Relaxed point defects in ZnInGeAs3 (Cm)

Each is one defect in a periodic cell, named by the atoms that it adds and removes. Nearby atoms may have rearranged, and its site needn't be the most stable one. Unless it was free, the lattice is the bulk crystal's, which may come from another functional.

One As vacancy (As23Ge8In8Zn8, charge +3), relaxed in r2SCAN+rVV10:
47
Lattice="2.4732 8.1638 -5.2507 2.4732 -8.1638 -5.2507 -11.0573 0 -5.2352" pbc="T T T"
Zn -6.097 0.016 -15.714
In -2.913 -0.009 -14.043
As -3.089 -2.105 -12.568
As -3.075 2.097 -12.582
Ge -5.527 -2.045 -12.402
Ge -5.511 2.052 -12.398
Ge 1.495 -0.002 -12.003
As -6.211 0.006 -11.154
As -6.224 -4.085 -11.147
As -6.221 4.079 -11.135
Zn -1.841 -2.045 -10.453
Zn -8.571 0.002 -10.497
Zn -1.837 2.046 -10.462
Zn -8.584 4.074 -10.475
As -9.054 -6.106 -9.306
As -9.039 -2.029 -9.301
As -2.291 0.002 -9.3
As -9.04 2.032 -9.302
As -9.054 6.124 -9.315
As -2.334 -4.084 -9.232
As -2.342 4.076 -9.233
In -4.921 -4.061 -8.876
In -4.86 -0.002 -8.906
In -4.925 4.055 -8.857
In 1.916 -2.032 -8.817
In 1.926 2.008 -8.782
As 1.239 -4.077 -7.356
As -5.581 -2.003 -7.404
As -5.572 1.989 -7.389
As 1.206 -0.022 -7.347
As 1.244 4.065 -7.35
Ge -7.977 -2.079 -7.159
Ge -1.195 -0.002 -7.176
Ge -7.969 2.072 -7.164
Ge -1.144 4.071 -7.154
Ge -1.149 -4.079 -7.144
As -8.692 0 -5.974
As -1.919 -6.108 -5.858
As -1.849 -2.027 -5.871
As -1.837 2.023 -5.867
As -1.932 6.095 -5.881
Zn -4.192 -2.413 -5.526
Zn -4.179 2.397 -5.513
Zn 2.474 -4.062 -5.25
In -0.534 -2.108 -3.585
In -0.532 2.089 -3.577
As -1.203 -0.013 -2.16

One As vacancy (As23Ge8In8Zn8, charge -3), relaxed in r2SCAN+rVV10:
47
Lattice="2.4732 8.1638 -5.2507 2.4732 -8.1638 -5.2507 -11.0573 0 -5.2352" pbc="T T T"
Zn -6.121 -0.016 -15.712
As -3.169 -2.031 -12.602
As -3.172 2.026 -12.595
Ge -5.631 -1.733 -12.188
Ge -5.645 1.726 -12.205
As -6.136 -4.043 -11.164
As -6.105 4.043 -11.157
Zn -8.491 -4.133 -10.538
Zn -1.869 -1.991 -10.521
Zn -1.852 2.006 -10.529
Zn -8.459 4.138 -10.522
In -5.28 0.014 -9.462
As -8.997 -6.107 -9.28
As -2.342 -4.079 -9.309
As -2.449 0.014 -9.284
As -2.322 4.08 -9.298
As -8.971 -2.109 -9.236
As -8.957 2.1 -9.248
As -9.008 6.099 -9.247
In 1.959 -2.034 -8.886
In 1.974 2.032 -8.88
In -4.96 -4.07 -8.782
In -4.934 4.064 -8.771
As 1.233 -4.066 -7.386
As -5.485 -1.901 -7.415
As 1.286 -0.004 -7.351
As -5.488 1.902 -7.399
As 1.255 4.065 -7.375
Ge -1.195 -4.091 -7.191
Ge -1.186 0.003 -7.225
Ge -1.176 4.088 -7.176
Ge -7.87 -2.062 -7.057
Ge -7.875 2.057 -7.057
As -1.911 -6.129 -5.886
As -1.868 -2.036 -5.891
As -8.656 -0.003 -5.866
As -1.866 2.038 -5.882
As -1.92 6.135 -5.891
Zn -4.29 -2.051 -5.273
Zn -4.287 2.055 -5.271
Zn 2.326 -0.013 -5.102
As -4.762 0.002 -4.053
In -0.526 -2.057 -3.611
In -0.511 2.056 -3.608
In -7.352 0.002 -3.537
As -1.222 -0.004 -2.139
Ge -3.652 -0.003 -1.922

One As vacancy (As23Ge8In8Zn8, charge +1), relaxed in r2SCAN+rVV10:
47
Lattice="2.4732 8.1638 -5.2507 2.4732 -8.1638 -5.2507 -11.0573 0 -5.2352" pbc="T T T"
Zn -5.861 0.012 -15.387
As -3.07 -2.065 -12.624
As -3.064 2.062 -12.625
Ge -5.486 -2.043 -12.4
Ge -5.479 2.05 -12.389
As -6.228 -4.053 -11.115
As -6.177 0.001 -11.126
As -6.211 4.068 -11.108
Zn -1.799 -2.015 -10.526
Zn -8.553 -0.016 -10.511
Zn -1.77 2.003 -10.535
As -9.091 -6.065 -9.274
As -2.257 -4.055 -9.309
As -2.289 0.003 -9.305
As -9.125 1.984 -9.27
As -2.24 4.039 -9.308
As -9.093 6.082 -9.289
In -4.84 -4.07 -8.866
In 1.845 -2.056 -8.875
In 1.847 2.08 -8.874
In -4.826 4.069 -8.861
In -4.873 0.003 -8.815
As 1.195 -4.151 -7.374
As -5.582 -2.06 -7.376
As 1.223 0.008 -7.369
As -5.575 2.062 -7.368
As 1.205 4.168 -7.364
Ge -7.994 -2.057 -7.154
Ge -1.189 -0.01 -7.174
Ge -1.213 -4.102 -7.13
Ge -7.988 2.067 -7.145
Ge -1.2 4.086 -7.119
As -1.826 -6.225 -5.976
As -1.846 6.201 -5.967
As -1.952 -2.014 -5.905
As -8.61 0.005 -5.868
As -1.968 1.997 -5.905
Zn 2.428 -4.028 -5.259
Zn -4.346 -2.055 -5.259
Zn 2.447 4.041 -5.256
Zn -4.36 2.027 -5.242
As 1.885 -1.986 -4.018
As -4.731 -0.018 -4.044
In -0.663 1.94 -3.6
In -0.72 -1.845 -3.538
In -7.286 -0.003 -3.533
Ge -3.3 -0.029 -2.07

One As vacancy (As23Ge8In8Zn8, charge -1), loosely relaxed in r2SCAN+rVV10:
47
Lattice="2.4732 8.1638 -5.2507 2.4732 -8.1638 -5.2507 -11.0573 0 -5.2352" pbc="T T T"
Zn -6.099 0.016 -15.641
As -6.495 -1.975 -14.298
As -6.493 1.99 -14.28
As -3.102 -2.06 -12.565
As -3.083 2.057 -12.557
Ge -5.502 -1.957 -12.003
Ge -5.483 1.966 -12.004
As -6.138 -4.212 -11.123
As -6.129 4.207 -11.116
Zn -1.766 -2.036 -10.52
Zn -1.749 2.055 -10.51
Zn -8.505 -4.214 -10.42
Zn -8.501 4.222 -10.422
In -5.138 0.007 -9.658
As -2.401 0.01 -9.401
As -2.308 -4.099 -9.343
As -9.019 -2.095 -9.314
As -9.016 2.105 -9.306
As -2.321 4.111 -9.345
In -4.893 -4.097 -8.801
In 1.97 -2.077 -8.819
In 1.966 2.052 -8.811
In -4.901 4.083 -8.775
As -5.521 -1.865 -7.599
As -5.517 1.84 -7.578
As 1.102 -0.018 -7.443
As 1.253 -4.113 -7.315
As 1.253 4.094 -7.322
Ge -1.178 -4.111 -7.204
Ge -7.901 -1.983 -7.164
Ge -1.332 -0.005 -7.229
Ge -7.9 1.978 -7.155
Ge -1.177 4.112 -7.211
As -1.843 -6.125 -5.87
As -1.928 -2.064 -5.916
As -8.659 -0.003 -5.874
As -1.916 2.063 -5.922
As -1.849 6.123 -5.869
Zn -4.346 -2.011 -5.384
Zn -4.323 2.015 -5.36
Zn 2.017 0.009 -5.192
As -4.786 -0.004 -4.061
In -0.573 -2.057 -3.615
In -0.565 2.051 -3.619
In -7.37 -0.003 -3.529
As -1.2 -0.001 -2.092
Ge -3.633 -0.003 -1.925

One As vacancy (As23Ge8In8Zn8, charge -2, atomic moments summing to 0.6 μB), loosely relaxed in r2SCAN+rVV10:
47
Lattice="2.4732 8.1638 -5.2507 2.4732 -8.1638 -5.2507 -11.0573 0 -5.2352" pbc="T T T"
Zn -6.109 0.001 -15.675
As -3.145 -2.048 -12.576
As -3.133 2.042 -12.572
Ge -5.581 -1.866 -12.082
Ge -5.573 1.877 -12.088
As -6.141 -4.143 -11.141
As -6.12 4.148 -11.132
Zn -8.505 -4.173 -10.485
Zn -1.807 -2.021 -10.527
Zn -1.801 2.028 -10.521
Zn -8.483 4.179 -10.471
In -5.171 0.006 -9.537
As -2.324 -4.093 -9.333
As -8.991 -2.098 -9.278
As -2.4 0.005 -9.342
As -8.984 2.096 -9.277
As -2.318 4.097 -9.327
As -8.984 -6.136 -9.156
As -8.992 6.143 -9.152
In 1.963 -2.055 -8.856
In 1.968 2.049 -8.853
In -4.925 -4.095 -8.794
In -4.913 4.085 -8.774
As -5.502 -1.892 -7.507
As -5.504 1.877 -7.493
As 1.24 -4.088 -7.356
As 1.191 -0.006 -7.406
As 1.253 4.08 -7.347
Ge -1.189 -4.101 -7.202
Ge -1.255 0 -7.218
Ge -1.178 4.099 -7.197
Ge -7.885 -2.014 -7.112
Ge -7.889 2.01 -7.104
As -1.88 -6.124 -5.882
As -1.895 -2.05 -5.902
As -8.656 -0.003 -5.868
As -1.894 2.051 -5.899
As -1.878 6.129 -5.884
Zn -4.313 -2.025 -5.333
Zn -4.311 2.025 -5.319
Zn 2.156 -0.002 -5.162
As -4.781 -0.004 -4.054
In -0.547 -2.057 -3.61
In -0.536 2.054 -3.613
In -7.369 -0.003 -3.524
As -1.211 -0.001 -2.115
Ge -3.642 0 -1.925

One Zn vacancy (As24Ge8In8Zn7, charge -2), loosely relaxed in r2SCAN+rVV10:
47
Lattice="2.4732 8.1638 -5.2507 2.4732 -8.1638 -5.2507 -11.0573 0 -5.2352" pbc="T T T"
As -3.093 -2.03 -12.609
As -3.088 2.025 -12.606
Ge -5.53 -2.053 -12.452
Ge -5.524 2.059 -12.446
As -6.236 -4.093 -11.135
As -6.184 0.005 -11.126
As -6.236 4.097 -11.134
Zn -1.801 -2.047 -10.512
Zn -8.576 0.001 -10.496
Zn -1.799 2.041 -10.511
As -8.944 -6.387 -9.388
As -8.96 6.394 -9.393
As -2.304 -4.08 -9.288
As -9.064 -2.064 -9.287
As -2.295 -0.003 -9.291
As -9.06 2.069 -9.29
As -2.3 4.077 -9.289
In 2.016 -2.052 -8.875
In 2.027 2.032 -8.873
In -4.901 -4.095 -8.848
In -4.883 -0.001 -8.828
In -4.897 4.093 -8.849
As 1.252 -4.076 -7.367
As -5.57 -2.051 -7.357
As 1.237 -0.01 -7.396
As -5.565 2.047 -7.358
As 1.252 4.059 -7.37
Ge -1.169 -4.076 -7.154
Ge -1.173 -0.004 -7.155
Ge -1.168 4.064 -7.153
Ge -8.002 -1.985 -7.111
Ge -7.996 1.992 -7.117
As -1.88 -6.128 -5.883
As -1.881 -2.032 -5.859
As -8.944 0.009 -5.882
As -1.88 2.024 -5.852
As -1.883 6.118 -5.886
Zn -4.282 -2.036 -5.258
Zn -4.282 2.034 -5.257
Zn 2.421 -4.193 -5.162
Zn 2.424 4.201 -5.166
As -4.825 -0.001 -4.054
In -7.451 -0.001 -3.674
In -0.585 -1.963 -3.517
In -0.578 1.946 -3.508
Ge -3.629 -0.005 -1.943
As -1.19 -0.014 -1.871

One Zn vacancy (As24Ge8In8Zn7, charge -1, atomic moments summing to 0.6 μB), loosely relaxed in r2SCAN+rVV10:
47
Lattice="2.4732 8.1638 -5.2507 2.4732 -8.1638 -5.2507 -11.0573 0 -5.2352" pbc="T T T"
As -3.075 -2.018 -12.618
As -3.086 2.035 -12.615
Ge -5.506 -2 -12.42
Ge -5.522 2.063 -12.419
As -6.208 -4.073 -11.148
As -6.192 0.025 -11.098
As -6.215 4.123 -11.128
Zn -1.802 -2.053 -10.507
Zn -1.808 2.043 -10.511
As -8.971 -6.41 -9.367
As -8.975 6.423 -9.376
As -2.3 -4.084 -9.293
As -9.061 -2.083 -9.29
As -2.287 -0.006 -9.305
As -9.066 2.103 -9.287
As -2.299 4.073 -9.291
In 1.991 -2.06 -8.862
In 1.983 2.003 -8.87
In -4.893 -4.076 -8.838
In -4.864 0.003 -8.814
In -4.885 4.091 -8.836
As 1.232 -4.111 -7.372
As 1.218 -0.024 -7.379
As -5.548 2.05 -7.354
As 1.235 4.062 -7.394
As -5.561 -2.04 -7.35
Ge -1.195 -0.02 -7.157
Ge -1.191 -4.087 -7.146
Ge -7.992 -1.968 -7.121
Ge -7.973 2.014 -7.127
Ge -1.186 4.044 -7.146
As -1.892 -6.146 -5.89
As -1.894 -2.04 -5.862
As -8.917 0.034 -5.901
As -1.886 2.003 -5.851
As -1.887 6.102 -5.888
Zn 2.459 -4.19 -5.219
Zn -4.286 -2.038 -5.247
Zn 2.465 0.012 -5.25
Zn -4.285 2.027 -5.245
Zn 2.429 4.202 -5.239
As -4.817 -0.006 -4.049
In -7.436 0.011 -3.679
In -0.584 -1.963 -3.535
In -0.579 1.92 -3.514
Ge -3.625 -0.023 -1.939
As -1.181 -0.036 -1.855

One Ge vacancy (As24Ge7In8Zn8, charge -4), loosely relaxed in r2SCAN+rVV10:
47
Lattice="2.4732 8.1638 -5.2507 2.4732 -8.1638 -5.2507 -11.0573 0 -5.2352" pbc="T T T"
As -3.051 -1.995 -12.607
As -3.051 1.98 -12.599
Ge -5.474 -2.038 -12.444
Ge -5.474 2.036 -12.442
As -6.185 -4.087 -11.122
As -6.188 -0.001 -11.129
As -6.197 4.089 -11.127
Zn -1.666 -2.091 -10.492
Zn -1.659 2.095 -10.488
As -9.105 -6.169 -9.309
As -2.271 -4.104 -9.28
As -9.085 -2.047 -9.294
As -2.256 -0.003 -9.308
As -9.085 2.05 -9.299
As -2.282 4.108 -9.28
As -9.11 6.173 -9.309
In 1.777 -2.1 -8.936
In 1.779 2.096 -8.947
In -4.84 -4.117 -8.807
In -4.834 -0.005 -8.832
In -4.852 4.102 -8.812
As 1.2 -4.1 -7.36
As 1.224 0.002 -7.415
As 1.19 4.09 -7.372
As -5.531 -2.052 -7.34
As -5.541 2.037 -7.339
Ge -7.959 -2.022 -7.159
Ge -7.968 2.016 -7.16
Ge -1.234 -4.114 -7.072
Ge -1.196 -0.001 -7.126
Ge -1.243 4.112 -7.073
As -1.824 -6.236 -6.039
As -1.828 6.23 -6.028
As -1.896 -2.027 -5.861
As -8.69 -0.003 -5.854
As -1.902 2.028 -5.866
Zn 2.456 -4.111 -5.256
Zn 2.463 0 -5.285
Zn 2.441 4.115 -5.265
Zn -4.306 -1.882 -5.157
Zn -4.316 1.882 -5.155
In -7.124 -0.003 -3.665
As -4.545 -0.001 -3.683
In -0.621 -1.895 -3.485
In -0.621 1.9 -3.497
As -1.682 0.005 -2.11
Zn -0.097 0.002 -0.238

One Ge vacancy (As24Ge7In8Zn8, charge -3, atomic moments summing to 0.5 μB), loosely relaxed in r2SCAN+rVV10:
47
Lattice="2.4732 8.1638 -5.2507 2.4732 -8.1638 -5.2507 -11.0573 0 -5.2352" pbc="T T T"
As -3.081 -2.023 -12.579
As -3.077 2.009 -12.576
Ge -5.505 -2.039 -12.45
Ge -5.501 2.036 -12.449
As -6.188 -4.078 -11.117
As -6.195 -0.002 -11.124
As -6.198 4.079 -11.122
Zn -1.673 -2.088 -10.496
Zn -1.659 2.092 -10.497
As -9.111 -6.155 -9.329
As -9.056 -2.051 -9.288
As -2.245 0 -9.323
As -9.053 2.051 -9.294
As -2.293 4.069 -9.26
As -9.114 6.161 -9.331
As -2.285 -4.066 -9.246
In 1.775 -2.077 -8.978
In 1.777 2.067 -8.978
In -4.857 -4.102 -8.795
In -4.825 -0.002 -8.83
In -4.864 4.092 -8.805
As 1.19 -4.085 -7.388
As 1.207 -0.006 -7.429
As 1.184 4.075 -7.396
As -5.526 -2.034 -7.313
As -5.524 2.026 -7.306
Ge -1.235 -4.105 -7.051
Ge -7.952 -2.023 -7.142
Ge -1.209 0 -7.129
Ge -7.952 2.024 -7.146
Ge -1.244 4.1 -7.067
As -1.849 -6.234 -6.073
As -1.863 6.215 -6.069
As -1.854 -2.022 -5.839
As -8.669 0.003 -5.834
As -1.86 2.022 -5.836
Zn 2.451 -4.097 -5.286
Zn 2.458 -0.002 -5.291
Zn 2.437 4.103 -5.29
Zn -4.253 -1.995 -5.148
Zn -4.248 2.019 -5.15
As -4.636 0.002 -3.849
In -7.225 -0.005 -3.58
In -0.585 -1.903 -3.468
In -0.583 1.897 -3.466
As -1.624 -0.004 -2.099
Zn -0.069 0.004 -0.211

One In vacancy (As24Ge8In7Zn8, charge -3), loosely relaxed in r2SCAN+rVV10:
47
Lattice="2.4732 8.1638 -5.2507 2.4732 -8.1638 -5.2507 -11.0573 0 -5.2352" pbc="T T T"
As -3.041 -1.642 -12.833
As -3.027 1.636 -12.825
Ge -5.379 -2.047 -12.376
Ge -5.37 2.047 -12.376
As -6.15 -4.095 -11.104
As -6.197 0.001 -11.128
As -6.15 4.104 -11.108
Zn -1.924 -2.027 -10.663
Zn -1.912 2.05 -10.657
Zn -8.538 -4.095 -10.474
Zn -8.536 4.098 -10.474
As -9.032 -6.14 -9.254
As -2.315 -4.07 -9.344
As -9.062 -2.043 -9.271
As -2.292 0.01 -9.324
As -9.06 2.048 -9.267
As -2.324 4.086 -9.342
As -9.031 6.145 -9.258
In 1.913 -2.048 -8.883
In 1.91 2.05 -8.877
In -4.879 -0.001 -8.824
In -4.895 -4.257 -8.737
In -4.904 4.254 -8.738
As 1.214 -4.066 -7.356
As -5.55 -2.093 -7.379
As 1.21 -0.002 -7.386
As -5.547 2.089 -7.377
As 1.208 4.066 -7.354
Ge -1.223 -4.059 -7.183
Ge -1.215 0.003 -7.167
Ge -1.227 4.067 -7.185
Ge -7.975 -1.968 -7.092
Ge -7.973 1.97 -7.088
As -1.918 -6.119 -5.906
As -1.959 -2.015 -5.871
As -1.959 2.024 -5.873
As -1.923 6.13 -5.907
As -8.388 0.001 -5.604
Zn 2.476 0.003 -5.256
Zn -4.385 -1.902 -5.184
Zn -10.831 0.007 -5.231
Zn -4.379 1.918 -5.184
As -5.15 0.011 -3.908
In -0.589 -2.029 -3.583
In -0.589 2.028 -3.586
As -1.22 -0.001 -2.057
Ge -3.689 0.003 -2.008

One In vacancy (As24Ge8In7Zn8, charge -2, atomic moments summing to 0.6 μB), loosely relaxed in r2SCAN+rVV10:
47
Lattice="2.4732 8.1638 -5.2507 2.4732 -8.1638 -5.2507 -11.0573 0 -5.2352" pbc="T T T"
As -3.021 1.601 -12.761
As -3.059 -1.628 -12.735
Ge -5.428 -2.037 -12.361
Ge -5.399 1.991 -12.386
As -6.164 -4.105 -11.112
As -6.219 -0.007 -11.1
As -6.146 4.078 -11.137
Zn -1.875 -2.008 -10.597
Zn -1.88 2.047 -10.618
Zn -8.555 -4.094 -10.479
Zn -8.536 4.076 -10.481
As -9.028 -6.148 -9.272
As -2.311 -4.078 -9.34
As -9.076 -2.049 -9.288
As -2.288 0.022 -9.292
As -9.076 2.043 -9.276
As -2.319 4.107 -9.343
As -9.02 6.13 -9.274
In 1.914 -2.049 -8.886
In 1.914 2.049 -8.873
In -4.885 -4.287 -8.769
In -4.876 0.002 -8.802
In -4.902 4.29 -8.779
As 1.212 -4.06 -7.361
As -5.55 -2.124 -7.377
As 1.221 -0.003 -7.393
As -5.558 2.126 -7.382
As 1.214 4.065 -7.361
Ge -1.223 -4.038 -7.173
Ge -1.201 0.013 -7.15
Ge -1.218 4.073 -7.183
Ge -7.978 -1.998 -7.127
Ge -7.981 1.975 -7.11
As -1.902 -6.104 -5.909
As -1.954 -1.998 -5.865
As -1.944 2.033 -5.873
As -1.904 6.138 -5.919
As -8.384 -0.02 -5.664
Zn 2.451 0 -5.253
Zn -4.385 -1.895 -5.194
Zn -10.836 -0.004 -5.235
Zn -4.363 1.939 -5.217
As -5.154 0.042 -3.927
In -0.594 -2.027 -3.578
In -0.599 2.031 -3.58
As -1.22 0 -2.06
Ge -3.684 0.021 -2.013

One interstitial As atom (As25Ge8In8Zn8, charge +1), loosely relaxed in r2SCAN+rVV10:
49
Lattice="2.4732 8.1638 -5.2507 2.4732 -8.1638 -5.2507 -11.0573 0 -5.2352" pbc="T T T"
As -3.075 -2.055 -12.635
As -3.087 2.051 -12.632
Ge -5.474 -2.294 -12.535
Ge -5.484 2.3 -12.519
As -6.16 -4.271 -11.227
As -6.167 4.286 -11.219
As -6.343 -1.155 -10.564
Zn -1.817 -2.052 -10.534
As -6.361 1.159 -10.546
Zn -1.81 2.068 -10.542
As -9.075 -6.109 -9.362
As -9.083 6.112 -9.369
As -2.275 -4.052 -9.294
As -9.118 -2.096 -9.31
As -2.213 0.011 -9.34
As -9.099 2.074 -9.323
As -2.262 4.071 -9.303
In -4.85 -4.108 -8.9
In 1.88 -2.061 -8.912
In 1.89 2.067 -8.905
In -4.838 4.114 -8.908
In -4.651 -0.003 -8.506
As 1.253 0 -7.452
As 1.198 -4.054 -7.397
As 1.193 4.052 -7.388
As -5.513 -2.123 -7.286
As -5.502 2.13 -7.296
Ge -1.206 -4.051 -7.151
Ge -7.933 -1.933 -7.203
Ge -1.148 0.004 -7.176
Ge -7.924 1.941 -7.206
Ge -1.208 4.06 -7.153
As -1.912 -6.11 -5.923
As -1.901 -2.011 -5.893
As -8.657 0.006 -5.91
As -1.907 2.022 -5.897
As -1.919 6.12 -5.929
Zn 2.51 -4.1 -5.345
Zn -11.033 0.004 -5.262
Zn 2.259 -0.023 -5.268
Zn 2.511 4.098 -5.341
Zn -4.264 -2.036 -5.182
Zn -4.27 2.059 -5.183
As -4.789 0.01 -4.042
In -0.641 -2.043 -3.573
In -7.369 -0.001 -3.598
In -0.631 2.049 -3.589
As -1.266 0.009 -2.11
Ge -3.677 0.005 -1.916

One interstitial As atom (As25Ge8In8Zn8, charge +3), loosely relaxed in r2SCAN+rVV10:
49
Lattice="2.4732 8.1638 -5.2507 2.4732 -8.1638 -5.2507 -11.0573 0 -5.2352" pbc="T T T"
As -3.039 -2.02 -12.578
As -2.967 2.014 -12.61
Ge -5.438 -2.088 -12.356
Ge -5.349 2.028 -12.388
As -6.147 -4.151 -11.133
As -6.114 -0.014 -11.08
As -6.082 4.045 -11.049
Zn -8.504 -4.199 -10.515
Zn -1.747 -2.057 -10.515
Zn -1.828 2.022 -10.442
Zn -8.494 4.203 -10.37
Zn -8.562 -0.227 -10.265
As -2.26 -4.072 -9.337
As -2.212 -0.038 -9.286
As -2.217 4.074 -9.276
As -9.048 -6.164 -9.242
As -9.018 -2.24 -9.197
As -9.111 2.026 -9.213
In 1.815 2.001 -9.162
As -8.989 6.199 -9.237
In 1.988 -2.145 -8.867
In -4.816 -4.106 -8.843
In -4.78 -0.045 -8.764
In -4.781 4.087 -8.732
As -5.519 -2.099 -7.352
As 1.25 -0.033 -7.377
As 1.241 3.981 -7.371
As 1.25 -4.117 -7.338
As -5.444 2.01 -7.331
Ge -1.171 -4.07 -7.212
Ge -7.91 -2.071 -7.079
Ge -1.199 -0.002 -7.1
Ge -7.818 2 -7.116
Ge -1.193 4.026 -7.11
As 2.768 1.906 -6.461
As -1.978 -6.159 -6.089
As -1.857 -2.086 -5.867
As -8.629 -0.004 -5.882
As -1.934 2.014 -5.874
As -1.848 6.097 -5.869
Zn -4.233 -2.086 -5.282
Zn -10.991 0.027 -5.262
Zn -4.303 2.008 -5.175
As -4.736 -0.074 -4.084
In -0.524 -2.077 -3.595
In -7.295 -0.027 -3.599
In -0.692 1.99 -3.591
As -1.224 -0.067 -2.095
Ge -3.642 -0.081 -1.963

One interstitial As atom (As25Ge8In8Zn8, charge -1), relaxed in r2SCAN+rVV10:
49
Lattice="2.4732 8.1638 -5.2507 2.4732 -8.1638 -5.2507 -11.0573 0 -5.2352" pbc="T T T"
Ge -5.683 -2.355 -12.552
As -3.233 -1.946 -12.638
Ge -5.379 2.349 -12.458
As -6.299 -4.317 -11.235
As -4.759 0.541 -11.082
As -6.226 4.209 -11.147
As -6.428 -1.092 -10.696
Zn -1.881 -1.959 -10.57
Zn -1.898 2.035 -10.579
Zn 4.935 -0.013 -10.475
As -9.008 1.955 -9.351
As -9.077 -6.137 -9.263
As -2.238 -3.998 -9.326
As -2.345 4.049 -9.295
As -2.236 0.023 -9.215
In -4.841 -3.756 -9.089
In 1.819 -2.066 -8.889
In 1.875 2.023 -8.889
In -4.94 -8.03 -8.794
In -4.919 4.205 -8.849
In -4.754 0.254 -8.475
As -5.421 -5.782 -7.552
As 1.189 -4.093 -7.382
As 1.277 -0.015 -7.378
As 1.112 3.997 -7.377
As -5.567 -1.954 -7.307
Ge -8.002 -1.998 -7.168
Ge -8.004 1.902 -7.162
As -5.613 2.272 -7.189
Ge -1.226 -4.048 -7.147
Ge -1.111 -0.017 -7.112
Ge -1.285 4.045 -7.14
As -1.956 -6.11 -5.9
As -8.694 -0.042 -5.872
As -1.969 6.15 -5.929
As -1.921 -2.032 -5.844
As -1.933 2.001 -5.845
Zn 2.403 -4.112 -5.254
Zn 2.44 -0.119 -5.273
Zn 2.45 4.003 -5.349
Zn -4.329 -2.069 -5.214
Zn -4.305 2.038 -5.129
As 1.887 6.036 -4.215
As 1.829 -2.111 -4.01
As -4.825 -0.025 -4.028
In -0.534 2.033 -3.605
In -0.701 -2.079 -3.493
As -1.277 0.033 -2.089
Ge -3.689 0.028 -1.916

One interstitial As atom (As25Ge8In8Zn8, charge -3), loosely relaxed in r2SCAN+rVV10:
49
Lattice="2.4732 8.1638 -5.2507 2.4732 -8.1638 -5.2507 -11.0573 0 -5.2352" pbc="T T T"
Ge -5.487 1.996 -12.744
As -3.113 -2.026 -12.548
Ge -5.511 -2.055 -12.399
As -6.033 4.073 -11.437
As -6.213 0.094 -11.301
As -6.262 -4.081 -11.148
As 0.514 -1.879 -11.093
Zn -1.858 -1.905 -10.441
Zn -2.092 2.274 -10.398
Zn -8.308 4.101 -10.404
As -3.924 4.053 -10.392
As -2.295 -4.093 -9.394
As -2.373 0.121 -9.306
As -9.086 2.086 -9.327
As -9.088 6.097 -9.282
In -4.954 0.119 -8.984
In 1.807 2.11 -8.958
In -4.872 -4.08 -8.9
In 1.819 -1.92 -8.852
As -1.485 4.032 -8.65
In -4.111 4.021 -7.884
As -5.528 -6.235 -7.562
As 1.161 -4.074 -7.5
Ge -7.957 -1.998 -7.476
As -5.52 -1.954 -7.51
As 1.079 0.119 -7.409
As 1.794 4.163 -7.412
Ge -1.251 -4.079 -7.223
As -5.608 1.959 -7.249
Ge -8.009 2.059 -7.174
Ge -1.358 -0.041 -7.131
Ge -0.552 4.096 -6.38
As -8.734 -0.083 -6.07
As -2.078 -6.033 -5.952
As -2.073 -2.122 -5.96
As -2.05 1.869 -5.829
Zn 2.384 -4.098 -5.399
Zn 2.486 0.142 -5.424
Zn -4.535 -2.341 -5.08
Zn -4.38 1.846 -5.133
As 1.993 -1.942 -4.358
As 1.904 -6.217 -4.33
As -4.875 -0.179 -4.023
In -0.583 -2.016 -3.779
In -7.456 -0.157 -3.764
In -0.658 1.961 -3.639
As -1.364 -0.084 -2.179
Ge -3.802 0.05 -1.884
Zn -0.03 -0.13 -0.155

One interstitial As atom (As25Ge8In8Zn8, charge +2, atomic moments summing to 0.6 μB), loosely relaxed in r2SCAN+rVV10:
49
Lattice="2.4732 8.1638 -5.2507 2.4732 -8.1638 -5.2507 -11.0573 0 -5.2352" pbc="T T T"
As -3.008 -2.054 -12.591
As -3.074 2.008 -12.597
Ge -5.486 2.018 -12.381
Ge -5.401 -2.078 -12.332
As -6.112 -4.114 -11.089
As -6.137 -0.044 -11.083
As -6.111 4.075 -11.063
Zn -8.476 -4.154 -10.528
Zn -1.762 -2.075 -10.5
Zn -1.841 2.001 -10.489
Zn -8.51 -0.238 -10.348
Zn -8.479 4.243 -10.341
As -8.994 -6.156 -9.316
As -2.255 -4.101 -9.319
As -2.232 -0.043 -9.303
As -2.227 4.047 -9.301
As -9 -2.211 -9.199
In 1.92 1.981 -9.168
As -9.004 6.213 -9.198
As -9.072 2.002 -9.147
In 1.962 -2.163 -8.898
In -4.812 -4.119 -8.79
In -4.795 -0.035 -8.805
In -4.788 4.063 -8.778
As 1.228 -0.083 -7.416
As 1.225 4.056 -7.404
As 1.252 -4.119 -7.339
As -5.478 -2.074 -7.342
As -5.431 2.006 -7.328
Ge -1.163 -4.095 -7.194
Ge -7.867 -2.067 -7.084
Ge -1.191 -0.033 -7.142
Ge -1.197 4.015 -7.138
Ge -7.805 2.013 -7.039
As 2.391 2.009 -6.401
As -1.972 -6.17 -6.045
As -1.865 -2.088 -5.887
As -8.589 -0.033 -5.85
As -1.875 1.991 -5.871
As -1.864 6.073 -5.896
Zn -10.952 -0.002 -5.269
Zn -4.236 -2.08 -5.247
Zn -4.239 2.006 -5.202
As -4.729 -0.051 -4.069
In -0.503 -2.028 -3.641
In -7.289 -0.018 -3.554
In -0.633 1.991 -3.571
As -1.219 -0.069 -2.086
Ge -3.636 -0.076 -1.947
